Relaxed point defects in P2S3SeBr2Zn8 (P-4)

Each is one defect in a periodic cell, named by the atoms that it adds and removes. Nearby atoms may have rearranged, and its site needn't be the most stable one. Unless it was free, the lattice is the bulk crystal's, which may come from another functional.

One interstitial P atom (Br8P9S12Se4Zn32, charge -1), loosely relaxed in r2SCAN:
65
Lattice="-11.201 0 0 0 -11.201 0 -5.6005 -5.6005 11.0694" pbc="T T T"
Se -8.477 -8.423 0.023
P -0.03 -5.568 0.031
Se -8.435 -2.845 0.012
Se -2.81 -2.735 0.007
P -5.585 -5.836 0.141
P -11.224 -0.066 0.124
Zn -6.677 -1.551 1.11
Zn -4.36 -9.787 1.156
Zn -4.389 -4.158 1.154
Zn -10.059 -9.761 1.335
Zn -6.723 -7.347 1.32
Zn -1.145 -7.095 1.289
Zn -10.096 -4.075 1.318
Zn -1.197 -1.605 1.337
Br -8.257 -5.552 2.639
Br -8.339 -11.206 2.743
S -5.518 -2.785 2.711
Br -2.798 -11.195 2.796
S -5.515 -8.58 2.797
S -11.181 -8.382 2.842
Br -2.725 -5.624 2.861
S -11.171 -2.797 2.928
Zn -9.703 -7.083 4.11
Zn -4.452 -7.103 4.236
Zn -6.756 -3.997 4.244
Zn -4.316 -12.751 4.293
Zn -9.955 -12.569 4.35
Zn -6.725 -9.807 4.347
Zn -12.441 -9.643 4.387
Zn -12.386 -4.134 4.449
S -8.257 -13.808 5.415
S -8.213 -8.381 5.388
P -10.774 -5.497 5.372
P -5.588 -5.545 5.446
S -2.983 -8.46 5.471
S -13.947 -14.008 5.567
P -5.535 -11.303 5.56
P -11.184 -11.098 5.598
Zn -10.09 -9.305 6.589
Zn -9.339 -4.211 6.598
Zn -7.066 -6.782 6.672
Zn -4.159 -4.301 6.716
Zn -12.666 -12.386 6.781
Zn -7.121 -12.298 6.827
Zn -4.128 -10.029 6.785
P -11.026 -7.038 6.895
Zn -13.228 -7.077 7.002
Br -11.183 -14.057 8.198
S -8.449 -11.123 8.228
Br -5.596 -8.391 8.247
S -8.22 -5.45 8.2
Br -5.599 -13.99 8.31
S -14.033 -11.251 8.305
S -14.209 -5.522 8.33
Br -11.011 -9.028 9.019
Zn -10.205 -6.451 9.017
Zn -9.7 -12.332 9.727
Zn -12.768 -15.65 9.842
Zn -15.381 -12.365 9.829
Zn -7.029 -15.661 9.891
Zn -7.232 -10.073 9.891
Zn -15.412 -6.818 9.857
Zn -12.812 -10.323 10.05
P -11.161 -5.619 10.925
Se -8.365 -13.985 11.045

One interstitial P atom (Br8P9S12Se4Zn32, charge -3), loosely relaxed in r2SCAN:
65
Lattice="-11.201 0 0 0 -11.201 0 -5.6005 -5.6005 11.0694" pbc="T T T"
P -5.662 -0.016 0.019
Se -8.486 -8.322 0.07
P -11.022 -11.058 0.279
Zn -1.381 -6.897 0.958
Zn -10.16 -4.108 1.052
Zn -4.357 -4.138 1.184
Zn -6.668 -1.674 1.231
Zn -1.116 -1.518 1.17
Zn -4.487 -9.771 1.329
Zn -6.781 -7.078 1.331
Zn -10.001 -9.528 1.832
Br -8.463 -5.429 2.627
Br -2.873 -11.296 2.744
S -11.762 -8.111 2.678
S -11.285 -2.911 2.737
Br -8.269 -11.87 2.756
S -5.514 -8.375 2.824
Br -2.866 -5.507 2.81
S -5.496 -2.915 2.8
P -8.92 -8.927 3.848
Zn -10.039 -12.795 4.241
Zn -12.513 -9.67 4.223
Zn -10.187 -7.111 4.224
Zn -4.417 -12.737 4.341
Zn -12.45 -4.126 4.347
Zn -6.873 -4.145 4.254
Zn -4.367 -7.13 4.377
Zn -6.877 -9.614 4.53
P -11.307 -11.248 5.405
P -5.65 -5.618 5.529
S -8.431 -2.895 5.486
S -2.835 -2.837 5.528
P -5.604 -11.228 5.575
S -14.009 -8.403 5.576
P -11.208 -5.606 5.584
Zn -9.604 -9.795 5.923
Zn -7.17 -12.485 6.718
Zn -12.742 -12.448 6.698
Zn -4.125 -4.399 6.735
Zn -4.092 -9.982 6.789
Zn -12.72 -6.829 6.821
Zn -9.622 -4.435 6.755
Zn -6.982 -6.803 6.948
S -7.851 -8.85 7.078
Br -11.337 -14.097 8.238
S -8.674 -11.631 8.162
Br -5.571 -14.057 8.278
S -13.988 -11.258 8.255
Br -11.28 -8.371 8.282
S -13.985 -5.5 8.295
Br -5.074 -8.172 8.395
S -8.327 -5.486 8.381
Zn -7.377 -9.975 9.179
Zn -12.622 -10.085 9.726
Zn -9.84 -12.566 9.8
Zn -15.378 -12.313 9.831
Zn -9.733 -6.696 9.793
Zn -12.759 -15.559 9.901
Zn -6.946 -15.656 9.967
Zn -15.157 -6.607 10.003
P -5.839 -11.02 10.723
Se -8.391 -8.384 10.939
Se -8.496 -14.116 11.045
Se -13.934 -8.484 11.016
P -11.19 -11.246 11.068

One interstitial P atom (Br8P9S12Se4Zn32, charge +2, atomic moments summing to 0.6 μB), loosely relaxed in r2SCAN:
65
Lattice="-11.201 0 0 0 -11.201 0 -5.6005 -5.6005 11.0694" pbc="T T T"
Se -2.818 -8.418 0.018
P -5.617 -5.575 0.037
Se -8.428 -8.418 0.056
P -11.21 -5.639 0.075
Se -2.828 -2.814 0.073
P -5.658 -0.057 0.077
Se -8.506 -2.767 0.159
P -11.234 -11.235 0.264
Zn -4.515 -9.688 1.266
Zn -6.76 -7.096 1.283
Zn -1.202 -7.123 1.311
Zn -10.135 -4.183 1.42
Zn -4.435 -4.156 1.36
Zn -9.976 -9.625 1.467
Zn -1.279 -1.589 1.45
Zn -6.698 -1.53 1.455
Br -2.811 -11.155 2.773
S -5.596 -8.365 2.847
Br -8.305 -5.569 2.823
Br -8.387 -11.183 2.871
S -11.249 -8.379 2.885
Br -2.796 -5.609 2.874
S -5.597 -2.904 2.937
S -11.167 -2.78 2.898
Zn -4.379 -12.65 4.285
Zn -9.902 -7.082 4.283
Zn -9.928 -12.715 4.433
Zn -12.4 -9.732 4.389
Zn -6.788 -9.664 4.377
Zn -4.336 -7.138 4.37
Zn -12.371 -4.083 4.403
Zn -6.829 -4.119 4.517
S -13.909 -13.825 5.422
P -5.594 -11.21 5.549
S -8.402 -8.393 5.525
P -11.042 -5.564 5.506
S -8.369 -14.003 5.644
P -11.155 -11.192 5.598
S -13.973 -8.429 5.566
P -5.524 -5.675 5.738
Zn -4.023 -4.066 6.545
Zn -12.546 -6.875 6.566
Zn -4.03 -10.055 6.722
Zn -12.62 -12.408 6.848
Zn -7.116 -12.375 6.788
Zn -9.658 -9.953 6.778
Zn -7.266 -6.839 6.777
Zn -9.691 -4.323 6.874
S -13.719 -5.312 7.844
Zn -4.498 -6.414 7.978
Br -11.185 -14.003 8.338
Br -5.561 -14.024 8.318
S -13.999 -11.204 8.319
S -8.409 -11.187 8.317
Br -5.683 -8.542 8.251
Br -11.217 -8.37 8.311
S -8.382 -5.602 8.376
Zn -9.783 -12.379 9.774
Zn -12.65 -10.016 9.767
Zn -7.043 -15.607 9.852
Zn -15.305 -12.356 9.864
Zn -9.745 -6.77 9.875
Zn -7.179 -10.129 9.956
Zn -13.066 -16.004 10.062
P -15.044 -6.379 10.475

One interstitial P atom (Br8P9S12Se4Zn32, charge -2, atomic moments summing to 0.5 μB), loosely relaxed in r2SCAN:
65
Lattice="-11.201 0 0 0 -11.201 0 -5.6005 -5.6005 11.0694" pbc="T T T"
P -5.647 -0.016 0.012
Se -8.491 -8.344 0.086
P -11.045 -11.068 0.269
Zn -1.414 -6.852 0.928
Zn -10.161 -4.118 1.051
Zn -4.349 -4.149 1.178
Zn -6.645 -1.687 1.209
Zn -1.125 -1.524 1.176
Zn -4.529 -9.747 1.347
Zn -6.796 -7.071 1.31
Zn -10.028 -9.553 1.803
S -11.731 -8.074 2.613
Br -8.237 -11.859 2.73
Br -8.495 -5.532 2.69
S -11.277 -2.917 2.734
Br -2.865 -11.246 2.754
Br -2.877 -5.525 2.805
S -5.488 -2.922 2.786
S -5.63 -8.398 2.863
P -9.011 -9.026 3.926
Zn -9.998 -12.809 4.201
Zn -12.509 -9.597 4.174
Zn -10.246 -7.126 4.235
Zn -6.865 -4.141 4.244
Zn -4.401 -12.748 4.322
Zn -12.442 -4.136 4.34
Zn -4.406 -7.146 4.378
Zn -6.911 -9.706 4.518
P -11.236 -11.178 5.308
P -5.626 -5.587 5.524
S -8.436 -2.901 5.474
S -2.794 -2.805 5.51
P -5.587 -11.251 5.574
S -2.809 -8.403 5.551
P -11.215 -5.606 5.598
Zn -9.608 -10.024 6.45
Zn -12.692 -12.39 6.647
Zn -7.149 -12.523 6.69
Zn -4.09 -4.369 6.727
Zn -4.09 -9.978 6.781
Zn -12.73 -6.832 6.816
Zn -9.634 -4.429 6.76
Zn -6.969 -6.741 6.951
S -7.792 -8.826 7.068
S -8.665 -11.599 8.144
Br -11.341 -14.062 8.209
S -13.971 -11.266 8.225
Br -5.587 -14.05 8.281
Br -11.269 -8.403 8.268
S -13.975 -5.492 8.295
Br -5.043 -8.145 8.367
S -8.321 -5.462 8.38
Zn -7.304 -9.919 9.173
Zn -12.662 -10.084 9.727
Zn -9.898 -12.548 9.771
Zn -15.364 -12.339 9.809
Zn -9.694 -6.678 9.806
Zn -12.753 -15.565 9.907
Zn -6.974 -15.625 9.997
Zn -15.155 -6.596 10.006
P -5.815 -11.021 10.693
Se -8.383 -8.39 10.938
Se -8.541 -14.073 11.046
Se -13.942 -8.485 11.024
P -11.214 -11.231 11.064

One interstitial Zn atom (Br8P8S12Se4Zn33, charge +2), relaxed in r2SCAN:
65
Lattice="-11.201 0 0 0 -11.201 0 -5.6005 -5.6005 11.0694" pbc="T T T"
Se -8.422 -8.384 0.008
P -0.026 -5.58 0.043
Se -2.807 -2.791 0.037
Zn -6.728 -1.635 1.206
Zn -6.934 -9.824 1.349
Zn -4.225 -9.763 1.261
Zn -10.199 -9.655 1.252
Zn -1.192 -7.062 1.305
Zn -6.8 -6.91 1.307
Zn -10.046 -4.096 1.293
Zn -4.436 -4.108 1.301
Zn -1.151 -1.487 1.286
Br -2.804 -11.191 2.8
Br -8.428 -11.143 2.825
S -11.241 -8.369 2.833
S -5.643 -8.417 2.779
Br -8.418 -5.584 2.806
Br -2.837 -5.611 2.803
S -11.223 -2.804 2.823
S -5.605 -2.798 2.824
Zn -12.426 -9.686 4.347
Zn -12.455 -4.092 4.337
Zn -6.843 -4.078 4.343
Zn -4.401 -12.708 4.351
Zn -10.009 -7.099 4.357
Zn -4.313 -7.049 4.429
Zn -10.1 -12.824 4.464
Zn -6.802 -9.602 4.526
S -2.822 -13.995 5.525
S -2.805 -8.412 5.543
P -11.221 -5.582 5.539
S -8.409 -14.002 5.55
P -11.213 -11.184 5.565
P -5.6 -11.204 5.574
S -8.439 -8.361 5.579
P -5.643 -5.597 5.553
Zn -12.754 -12.416 6.72
Zn -12.713 -6.824 6.728
Zn -9.697 -4.379 6.728
Zn -4.105 -4.36 6.719
Zn -7.152 -12.404 6.752
Zn -9.691 -9.973 6.768
Zn -4.1 -9.958 6.763
Zn -7.132 -6.816 6.79
S -14.023 -5.603 8.234
Br -11.222 -13.989 8.282
Br -5.593 -13.987 8.281
S -13.996 -11.182 8.261
S -8.413 -11.186 8.285
Br -11.206 -8.362 8.308
Br -5.616 -8.392 8.295
S -8.437 -5.575 8.284
Zn -12.653 -15.626 9.63
Zn -15.44 -12.23 9.686
Zn -7.088 -15.639 9.787
Zn -9.718 -12.343 9.812
Zn -12.702 -10.028 9.802
Zn -7.103 -10.028 9.816
Zn -9.663 -6.839 9.762
Zn -15.32 -6.741 9.788
Se -8.375 -13.976 11.042
Se -14.031 -8.398 11.048
P -11.189 -11.155 11.057
P -11.206 -5.601 11.064
P -5.62 -5.609 11.057

One interstitial Zn atom (Br8P8S12Se4Zn33, charge +1, atomic moments summing to 0.6 μB), loosely relaxed in r2SCAN:
65
Lattice="-11.201 0 0 0 -11.201 0 -5.6005 -5.6005 11.0694" pbc="T T T"
P -5.598 -11.172 0.025
Se -8.425 -8.361 0.008
P -0.023 -5.573 0.037
Se -2.819 -2.78 0.027
Zn -6.758 -1.584 1.243
Zn -10.137 -9.694 1.282
Zn -4.262 -9.691 1.277
Zn -1.166 -7.077 1.291
Zn -6.76 -6.953 1.289
Zn -10.048 -4.092 1.295
Zn -4.45 -4.098 1.285
Zn -1.153 -1.493 1.285
Zn -6.995 -9.913 1.556
Br -2.797 -11.177 2.795
S -11.224 -8.383 2.829
S -5.468 -8.261 2.796
Br -8.409 -5.587 2.795
Br -2.798 -5.571 2.782
S -11.266 -2.838 2.828
S -5.612 -2.8 2.824
Br -8.671 -11.459 2.863
Zn -4.398 -12.706 4.347
Zn -6.782 -9.619 4.302
Zn -12.476 -4.109 4.346
Zn -12.42 -9.672 4.37
Zn -9.994 -7.102 4.35
Zn -4.275 -6.994 4.403
Zn -6.854 -4.071 4.358
Zn -10.122 -12.829 4.453
S -2.828 -13.991 5.542
P -5.629 -11.175 5.507
S -8.398 -8.399 5.499
P -11.216 -5.591 5.544
S -8.429 -14.017 5.579
P -11.239 -11.197 5.588
S -13.991 -8.381 5.565
P -5.62 -5.571 5.562
Zn -7.147 -12.393 6.719
Zn -9.682 -9.969 6.725
Zn -4.124 -9.946 6.718
Zn -7.122 -6.834 6.73
Zn -12.772 -12.409 6.753
Zn -12.705 -6.814 6.761
Zn -9.697 -4.397 6.751
Zn -4.107 -4.349 6.757
Br -11.223 -13.992 8.295
Br -5.608 -13.969 8.279
S -14.038 -11.164 8.252
S -8.399 -11.166 8.262
Br -11.193 -8.372 8.3
Br -5.618 -8.389 8.283
S -14.009 -5.584 8.268
S -8.414 -5.61 8.267
Zn -12.665 -15.6 9.713
Zn -15.401 -12.266 9.737
Zn -7.083 -15.65 9.773
Zn -9.703 -12.332 9.788
Zn -12.707 -10.029 9.777
Zn -7.107 -10.021 9.821
Zn -9.692 -6.794 9.78
Zn -15.312 -6.743 9.805
Se -8.362 -13.972 11.019
P -11.19 -11.155 11.033
Se -14.017 -8.404 11.048
P -5.618 -5.603 11.063

Br in place of one S atom (Br9P8S11Se4Zn32, charge +1), relaxed in r2SCAN:
64
Lattice="-11.201 0 0 0 -11.201 0 -5.6005 -5.6005 11.0694" pbc="T T T"
P -5.601 -5.591 0.011
Se -2.801 -2.802 0.013
P -11.195 -0.01 0.012
Zn -10.031 -9.693 1.233
Zn -4.42 -9.728 1.236
Zn -6.771 -7.101 1.237
Zn -1.183 -7.077 1.234
Zn -6.759 -1.507 1.246
Zn -10.051 -4.097 1.253
Zn -4.448 -4.106 1.286
Zn -1.158 -1.494 1.282
Br -8.399 -11.194 2.78
Br -2.808 -11.2 2.791
S -11.233 -8.409 2.766
S -5.573 -8.391 2.765
Br -8.4 -5.601 2.783
Br -2.791 -5.597 2.789
S -11.198 -2.807 2.807
S -5.613 -2.791 2.808
Zn -6.637 -9.889 4.117
Zn -10.159 -6.924 4.124
Zn -9.982 -12.738 4.337
Zn -4.374 -12.739 4.338
Zn -12.44 -9.683 4.319
Zn -4.361 -7.126 4.318
Zn -12.435 -4.067 4.336
Zn -6.829 -4.068 4.337
P -11.234 -11.222 5.496
Br -8.396 -8.396 5.519
S -2.798 -8.402 5.521
P -5.562 -5.578 5.491
S -8.403 -2.8 5.532
S -2.803 -2.803 5.529
P -5.573 -11.234 5.569
P -11.223 -5.566 5.564
Zn -12.736 -12.433 6.723
Zn -7.12 -12.44 6.739
Zn -4.066 -9.97 6.73
Zn -12.736 -6.823 6.726
Zn -9.677 -4.364 6.739
Zn -4.068 -4.368 6.73
Zn -9.883 -10.157 6.944
Zn -6.906 -6.632 6.953
Br -11.195 -13.989 8.264
Br -5.602 -14.008 8.267
S -13.991 -11.191 8.253
S -8.386 -11.225 8.29
Br -11.2 -8.401 8.273
Br -5.602 -8.401 8.277
S -14.005 -5.603 8.254
S -8.411 -5.57 8.295
Zn -12.686 -15.645 9.782
Zn -7.071 -15.628 9.83
Zn -9.719 -12.368 9.833
Zn -15.305 -12.349 9.783
Zn -12.705 -10.053 9.82
Zn -7.099 -10.036 9.831
Zn -9.698 -6.765 9.831
Zn -15.291 -6.744 9.817
Se -13.999 -13.998 11.039
Se -8.401 -14.004 11.059
P -16.791 -11.201 11.059
Se -14.006 -8.402 11.061
P -11.209 -5.605 11.059

Br in place of one Se atom (Br9P8S12Se3Zn32, charge +1), relaxed in r2SCAN:
64
Lattice="-11.201 0 0 0 -11.201 0 -5.6005 -5.6005 11.0694" pbc="T T T"
P -5.579 -11.203 0.038
P -11.214 -5.6 0.041
Zn -4.417 -9.701 1.29
Zn -1.179 -7.106 1.279
Zn -10.043 -4.093 1.273
Zn -4.451 -4.104 1.258
Zn -6.762 -1.511 1.257
Zn -1.162 -1.508 1.25
Zn -10.168 -9.851 1.425
Zn -6.632 -6.954 1.41
Br -8.401 -11.179 2.774
Br -2.787 -11.2 2.775
S -11.204 -8.385 2.829
S -5.6 -8.409 2.827
Br -8.392 -5.62 2.773
Br -2.807 -5.605 2.771
S -11.204 -2.795 2.805
S -5.613 -2.807 2.802
Zn -9.992 -12.729 4.345
Zn -4.388 -12.717 4.318
Zn -12.43 -9.698 4.342
Zn -4.367 -7.108 4.348
Zn -12.426 -4.097 4.32
Zn -6.817 -4.082 4.348
Zn -6.836 -9.682 4.361
Zn -9.965 -7.118 4.363
P -11.194 -11.2 5.54
P -5.6 -11.206 5.528
S -13.998 -8.403 5.53
P -11.199 -5.597 5.53
P -5.6 -5.601 5.538
S -8.4 -2.799 5.529
S -2.803 -2.803 5.504
S -8.397 -8.397 5.552
Zn -12.726 -12.437 6.7
Zn -7.124 -12.415 6.724
Zn -9.686 -9.974 6.75
Zn -4.092 -9.97 6.721
Zn -12.709 -6.83 6.723
Zn -9.675 -4.38 6.722
Zn -4.081 -4.361 6.708
Zn -7.106 -6.817 6.752
S -13.99 -11.198 8.239
S -14.006 -5.592 8.242
Br -11.22 -14.001 8.28
Br -5.578 -13.993 8.284
S -8.39 -11.197 8.263
Br -11.204 -8.392 8.287
Br -5.593 -8.408 8.281
S -8.403 -5.588 8.263
Zn -12.534 -15.762 9.65
Zn -15.446 -12.229 9.661
Zn -7.101 -15.639 9.804
Zn -9.683 -12.353 9.803
Zn -12.704 -10.027 9.788
Zn -7.09 -10.041 9.814
Zn -15.294 -6.764 9.788
Zn -9.691 -6.751 9.815
P -11.197 -11.189 11.03
P -5.6 -5.616 11.04
Br -14.006 -14.001 11.052
Se -8.402 -14.004 11.066
Se -14.006 -8.401 11.059
Se -8.406 -8.41 11.065

Br in place of one P atom (Br9P7S12Se4Zn32, charge +2), relaxed in r2SCAN:
64
Lattice="-11.201 0 0 0 -11.201 0 -5.6005 -5.6005 11.0694" pbc="T T T"
P -5.601 -11.202 0.004
Se -8.4 -8.4 0.002
P -11.2 -5.608 0.003
P -5.603 -5.602 0.045
Se -2.811 -2.805 0.003
Zn -10.057 -9.71 1.219
Zn -4.47 -9.679 1.247
Zn -1.171 -7.098 1.247
Zn -6.745 -1.519 1.241
Zn -1.148 -1.49 1.21
Zn -6.775 -7.096 1.288
Zn -10.042 -4.114 1.252
Zn -4.442 -4.105 1.294
Br -8.439 -11.208 2.822
Br -2.771 -11.191 2.816
S -11.183 -8.411 2.801
S -5.606 -8.402 2.812
Br -8.416 -5.586 2.789
Br -2.791 -5.612 2.785
S -11.227 -2.785 2.797
S -5.614 -2.794 2.813
Zn -9.709 -12.933 4.109
Zn -12.696 -9.477 4.108
Zn -4.423 -12.72 4.342
Zn -6.787 -9.686 4.343
Zn -9.987 -7.077 4.31
Zn -4.399 -7.098 4.315
Zn -12.43 -4.121 4.301
Zn -6.816 -4.109 4.317
Br -11.203 -11.202 5.528
P -5.602 -11.201 5.549
S -8.388 -8.37 5.487
P -11.208 -5.598 5.522
P -5.598 -5.598 5.53
S -2.816 -2.825 5.484
S -8.374 -14.019 5.585
S -2.834 -8.388 5.577
Zn -12.724 -6.784 6.727
Zn -9.687 -4.42 6.729
Zn -4.104 -4.389 6.746
Zn -7.083 -12.42 6.768
Zn -4.13 -9.972 6.768
Zn -7.093 -6.801 6.75
Zn -12.929 -12.69 6.961
Zn -9.454 -9.698 6.98
Br -11.208 -13.97 8.243
Br -11.198 -8.439 8.239
Br -5.591 -13.99 8.273
S -13.987 -11.171 8.267
S -8.412 -11.223 8.279
Br -5.62 -8.409 8.274
S -14.001 -5.594 8.255
S -8.404 -5.603 8.258
Zn -12.724 -15.671 9.833
Zn -7.092 -15.638 9.784
Zn -15.307 -12.359 9.817
Zn -7.085 -10.037 9.827
Zn -15.307 -6.76 9.782
Zn -9.682 -6.731 9.829
Zn -9.716 -12.343 9.863
Zn -12.69 -10.058 9.863
P -5.598 -5.6 11.035
Se -8.404 -14.011 11.057
Se -14.01 -8.397 11.059

Br in place of one Zn atom (Br9P8S12Se4Zn31, charge +1), loosely relaxed in r2SCAN:
64
Lattice="-11.201 0 0 0 -11.201 0 -5.6005 -5.6005 11.0694" pbc="T T T"
P -11.176 -5.623 0.019
Se -8.384 -2.801 0.038
Se -2.753 -2.808 0.002
P -5.575 -0.053 0.034
Br -10.311 -9.556 0.892
Zn -4.449 -9.712 1.257
Zn -6.701 -7.057 1.343
Zn -1.224 -7.033 1.291
Zn -10.05 -4.107 1.275
Zn -4.43 -4.108 1.275
Zn -6.757 -1.485 1.357
Zn -1.201 -1.496 1.379
Br -2.771 -11.197 2.794
S -5.595 -8.428 2.823
Br -8.389 -5.632 2.799
Br -2.832 -5.556 2.788
S -11.171 -2.783 2.823
S -5.567 -2.828 2.826
Br -8.289 -11.34 2.883
S -11.427 -8.21 3.029
Zn -9.91 -12.698 4.342
Zn -6.835 -9.757 4.326
Zn -4.393 -7.129 4.346
Zn -12.44 -4.059 4.321
Zn -4.383 -12.732 4.358
Zn -9.932 -7.105 4.399
Zn -6.798 -4.083 4.354
Zn -12.461 -9.699 4.455
S -13.995 -14.001 5.549
P -11.174 -11.22 5.546
S -8.385 -8.425 5.532
P -11.232 -5.587 5.522
P -5.595 -5.61 5.548
P -5.577 -11.207 5.563
S -2.845 -8.396 5.581
S -8.382 -2.825 5.555
Zn -12.703 -12.423 6.729
Zn -7.11 -12.425 6.736
Zn -9.68 -9.98 6.744
Zn -12.729 -6.832 6.731
Zn -7.117 -6.838 6.719
Zn -9.687 -4.378 6.703
Zn -4.086 -4.374 6.73
Zn -4.102 -9.966 6.763
Br -11.176 -14.032 8.243
S -13.967 -11.154 8.236
S -8.465 -5.654 8.215
Br -5.597 -14.015 8.301
S -8.386 -11.196 8.269
Br -11.203 -8.392 8.272
Br -5.599 -8.374 8.319
S -13.998 -5.597 8.263
Zn -12.562 -15.729 9.724
Zn -7.217 -15.595 9.663
Zn -9.701 -12.357 9.786
Zn -15.283 -12.28 9.754
Zn -7.063 -10.071 9.817
Zn -12.679 -10.006 9.785
Zn -15.23 -6.825 9.78
Zn -9.704 -6.801 9.82
Se -13.746 -13.871 10.82
P -5.753 -5.694 10.893
P -11.198 -11.192 11.046
Se -8.408 -14.002 11.062

Br in place of one Zn atom (Br9P8S12Se4Zn31, charge -1), relaxed in r2SCAN:
64
Lattice="-11.201 0 0 0 -11.201 0 -5.6005 -5.6005 11.0694" pbc="T T T"
P -11.199 -11.189 0.029
P -5.644 -11.164 0.024
Se -2.837 -8.388 0.049
P -11.197 -5.618 0.015
P -5.613 -5.593 0.032
Se -8.407 -2.818 0.02
Se -8.411 -8.378 0.053
Zn -1.161 -7.112 1.247
Zn -4.43 -4.053 1.212
Zn -6.832 -1.438 1.243
Zn -10.044 -9.717 1.306
Zn -4.495 -9.683 1.298
Zn -6.773 -7.06 1.332
Zn -10.02 -4.153 1.297
Zn -1.147 -1.511 1.258
Br -2.687 -5.535 2.689
S -5.548 -2.672 2.712
Br -8.439 -11.279 2.767
Br -2.82 -11.194 2.786
S -11.28 -8.428 2.796
Br -8.381 -5.557 2.832
S -11.198 -2.817 2.803
S -5.6 -8.374 2.857
Zn -4.191 -7.068 4.212
Zn -6.788 -3.901 4.218
Zn -9.988 -12.749 4.348
Zn -4.37 -12.66 4.334
Zn -12.453 -9.726 4.349
Zn -6.878 -9.66 4.393
Zn -10.084 -7.231 4.405
Zn -12.395 -4.082 4.354
P -5.256 -5.285 5.229
S -8.733 -8.771 5.404
P -11.311 -11.314 5.535
S -8.381 -2.818 5.54
S -2.815 -2.81 5.515
P -5.599 -11.173 5.551
S -13.999 -8.389 5.555
P -11.185 -5.597 5.56
Br -6.79 -6.808 5.834
Zn -7.105 -12.416 6.739
Zn -12.778 -12.492 6.774
Zn -9.816 -10.176 6.797
Zn -4.124 -9.944 6.809
Zn -12.7 -6.811 6.773
Zn -9.596 -4.48 6.789
Zn -4.029 -4.306 6.87
Br -11.236 -13.995 8.296
Br -5.585 -13.998 8.3
S -13.998 -11.214 8.276
S -8.405 -11.247 8.302
Br -11.242 -8.423 8.299
S -14.005 -5.607 8.317
Br -5.476 -8.497 8.411
S -8.399 -5.554 8.366
Zn -12.703 -15.592 9.825
Zn -9.727 -12.367 9.843
Zn -15.297 -12.345 9.823
Zn -12.69 -10.038 9.807
Zn -7.049 -10.024 9.791
Zn -15.36 -6.805 9.824
Zn -9.702 -6.637 9.837
Zn -7.17 -15.671 9.891
Se -8.392 -8.374 11.026

Br in place of one Zn atom (Br9P8S12Se4Zn31, charge -3), loosely relaxed in r2SCAN:
64
Lattice="-11.201 0 0 0 -11.201 0 -5.6005 -5.6005 11.0694" pbc="T T T"
Se -8.429 -8.412 0.023
Se -2.839 -8.406 0.12
P -5.594 -11.168 0.183
Zn -10.155 -3.948 0.997
Zn -1.166 -1.493 1.232
Zn -10.067 -9.734 1.268
Zn -6.76 -7.073 1.256
Zn -1.198 -7.006 1.303
Zn -4.446 -4.116 1.253
Zn -6.84 -1.524 1.289
Zn -4.502 -9.63 1.455
Br -8.411 -5.334 1.904
Br -8.445 -11.265 2.77
Br -2.805 -11.179 2.802
S -11.243 -8.405 2.784
Br -2.813 -5.565 2.785
S -11.183 -2.791 2.753
S -5.611 -2.828 2.81
S -5.679 -8.302 2.955
Zn -4.382 -12.733 4.318
Zn -12.339 -4.138 4.265
Zn -9.975 -12.762 4.369
Zn -12.43 -9.681 4.361
Zn -6.897 -9.692 4.462
Zn -10.062 -7.358 4.527
Zn -4.486 -7.009 4.591
Zn -6.482 -4.035 4.647
Br -7.963 -6.067 4.794
S -13.842 -13.889 5.409
P -11.329 -11.312 5.519
P -5.571 -11.228 5.546
S -8.358 -13.953 5.566
S -8.632 -8.849 5.619
S -14.013 -8.443 5.583
P -11.278 -5.673 5.565
P -5.3 -5.465 5.99
Zn -9.404 -4.705 6.538
Zn -3.5 -4.4 6.591
Zn -7.071 -12.444 6.782
Zn -9.805 -10.291 6.796
Zn -4.123 -9.981 6.819
Zn -12.725 -6.895 6.821
Zn -12.744 -12.441 6.86
Br -5.608 -8.414 8.234
Br -11.24 -13.996 8.322
S -8.415 -11.303 8.294
S -14.036 -11.219 8.339
Br -11.216 -8.433 8.316
S -8.361 -5.64 8.333
Br -5.639 -13.959 8.363
S -13.816 -5.557 8.381
Zn -15.419 -6.651 9.623
Zn -7.148 -9.946 9.675
Zn -7.172 -15.607 9.795
Zn -9.684 -12.433 9.82
Zn -12.59 -15.588 9.919
Zn -15.399 -12.368 9.855
Zn -12.697 -10.019 9.854
Zn -9.68 -6.552 9.885
Se -14.044 -8.243 10.884
P -5.644 -16.776 11.037
P -11.148 -11.226 11.03
P -5.747 -11.145 10.987
Se -8.438 -8.365 11.055
